Relaxed structures: Im-3m Fe(110) on Im-3m Ra(110)

17 cells of Fe(110) on 5 of Ra(110), with [2-2-1] along [1-13]; the film is strained by +0.6% and −3.1% in the plane and +1.4% along its normal. The learned potential PET-MAD placed the film on the substrate, for up to three pairs of terminations. DFT then relaxed up to 6 Å on each side of the interface, with the rest of the substrate held and the rest of the film rigid, and the same atoms of each slab alone.

The strained slab of Im-3m Fe(110) alone (Fe102), relaxed in r2SCAN+rVV10:
102
Lattice="1.5002 8.4865 0 -10.5016 4.2433 0 0 0 24" pbc="T T F"
Fe -3.163 1.584 6.896
Fe -0.427 2.083 6.896
Fe -4.84 3.331 6.896
Fe -2.104 3.83 6.896
Fe 0.632 4.33 6.896
Fe -9.252 4.579 6.896
Fe -6.516 5.078 6.896
Fe -3.781 5.578 6.896
Fe -1.045 6.077 6.896
Fe -8.193 6.826 6.896
Fe -5.457 7.325 6.896
Fe -2.722 7.824 6.896
Fe 0.014 8.323 6.896
Fe -7.134 9.072 6.896
Fe -4.398 9.571 6.896
Fe -8.811 10.819 6.896
Fe -6.075 11.319 6.896
Fe -0.118 0.086 8.925
Fe -1.795 1.833 8.925
Fe -6.208 3.082 8.925
Fe -3.472 3.581 8.925
Fe -0.736 4.08 8.925
Fe -7.884 4.829 8.925
Fe -5.149 5.328 8.925
Fe -2.413 5.827 8.925
Fe 0.323 6.326 8.925
Fe -9.561 6.576 8.925
Fe -6.825 7.075 8.925
Fe -4.09 7.574 8.925
Fe -1.354 8.074 8.925
Fe -8.502 8.822 8.925
Fe -5.766 9.322 8.925
Fe -3.03 9.821 8.925
Fe -7.443 11.069 8.925
Fe -3.163 1.584 10.972
Fe -0.427 2.083 10.972
Fe -4.84 3.331 10.972
Fe -2.104 3.83 10.972
Fe 0.632 4.33 10.972
Fe -9.252 4.579 10.972
Fe -6.516 5.079 10.972
Fe -3.781 5.578 10.972
Fe -1.045 6.077 10.972
Fe -8.193 6.826 10.972
Fe -5.457 7.325 10.972
Fe -2.722 7.824 10.972
Fe 0.014 8.323 10.972
Fe -7.134 9.072 10.972
Fe -4.398 9.571 10.972
Fe -8.811 10.819 10.972
Fe -6.075 11.319 10.972
Fe -0.118 0.086 13.023
Fe -1.795 1.834 13.023
Fe -6.208 3.082 13.023
Fe -3.472 3.581 13.023
Fe -0.736 4.08 13.023
Fe -7.884 4.829 13.023
Fe -5.149 5.328 13.023
Fe -2.413 5.827 13.023
Fe 0.323 6.327 13.023
Fe -9.561 6.576 13.023
Fe -6.825 7.075 13.023
Fe -4.09 7.574 13.023
Fe -1.354 8.074 13.023
Fe -8.502 8.823 13.023
Fe -5.766 9.322 13.023
Fe -3.03 9.821 13.023
Fe -7.443 11.069 13.023
Fe -3.163 1.584 15.07
Fe -0.427 2.083 15.07
Fe -4.84 3.331 15.07
Fe -2.104 3.83 15.07
Fe 0.632 4.33 15.07
Fe -9.252 4.579 15.07
Fe -6.516 5.079 15.07
Fe -3.781 5.578 15.07
Fe -1.045 6.077 15.07
Fe -8.193 6.826 15.07
Fe -5.457 7.325 15.07
Fe -2.722 7.824 15.07
Fe 0.014 8.323 15.07
Fe -7.134 9.072 15.07
Fe -4.398 9.571 15.07
Fe -8.811 10.819 15.07
Fe -6.075 11.319 15.07
Fe -0.118 0.086 17.117
Fe -1.795 1.834 17.117
Fe -6.208 3.082 17.117
Fe -3.472 3.581 17.117
Fe -0.736 4.08 17.117
Fe -7.884 4.829 17.117
Fe -5.149 5.328 17.117
Fe -2.413 5.827 17.117
Fe 0.323 6.327 17.117
Fe -9.561 6.576 17.117
Fe -6.825 7.075 17.117
Fe -4.09 7.574 17.117
Fe -1.354 8.074 17.117
Fe -8.502 8.823 17.117
Fe -5.766 9.322 17.117
Fe -3.03 9.821 17.117
Fe -7.443 11.069 17.117
